Relaxed surfaces of ThTl2Cu2Se4 (C2/m)

Miller indices refer to the conventional cell with roughly a = 15.0 Å, b = 4.1 Å, c = 7.5 Å, beta = 109.8°. A slab's termination, or an adsorbate's site, needn't be the most stable one. Unless it was free, the lattice is the bulk crystal's, which may come from another functional.

A (001) slab (4 Cu, 8 Se, 2 Th and 4 Tl atoms), relaxed in r2SCAN+rVV10:
18
Lattice="4.1188 0 0 2.0594 7.4444 0 0 0 29.4604" pbc="T T F"
Tl 2.059 6.875 8.034
Se 2.059 1.608 9.207
Se 4.119 5.204 9.674
Th 4.119 2.635 10.987
Cu 4.119 7.328 10.971
Cu 2.059 5.431 11.098
Se 4.119 0.106 12.404
Se 2.059 3.638 12.782
Tl 4.119 5.858 14.215
Tl 4.119 2.087 15.245
Se 2.059 4.307 16.678
Se 2.059 0.394 17.057
Cu 2.059 2.514 18.362
Cu 4.119 0.617 18.489
Th 4.119 5.31 18.473
Se 4.119 2.741 19.786
Se 2.059 6.337 20.253
Tl 2.059 1.07 21.426

A (001) slab (6 Cu, 12 Se, 3 Th and 6 Tl atoms), relaxed in r2SCAN+rVV10 with the first 11 atoms held:
27
Lattice="4.1188 0 0 2.0594 7.4444 0 0 0 36.8958" pbc="T T F"
Tl 4.119 5.874 14.215
Tl 4.119 2.071 15.245
Se 2.059 4.28 16.665
Se 2.059 0.409 17.083
Cu 2.059 2.529 18.4
Th 4.119 5.296 18.448
Cu 4.119 0.619 18.496
Se 4.119 2.739 19.813
Se 2.059 6.313 20.231
Tl 2.059 1.078 21.65
Tl 4.119 4.719 22.681
Tl 2.059 6.875 8.034
Se 2.059 1.608 9.207
Se 4.119 5.204 9.674
Th 4.119 2.635 10.987
Cu 4.119 7.328 10.971
Cu 2.059 5.431 11.098
Se 4.119 0.106 12.404
Se 2.059 3.638 12.782
Se 2.059 6.955 24.114
Se 2.059 3.043 24.492
Cu 2.059 5.162 25.798
Th 2.059 0.514 25.908
Cu 4.119 3.265 25.925
Se 4.119 5.389 27.222
Se 4.119 1.541 27.688
Tl 2.059 3.718 28.862
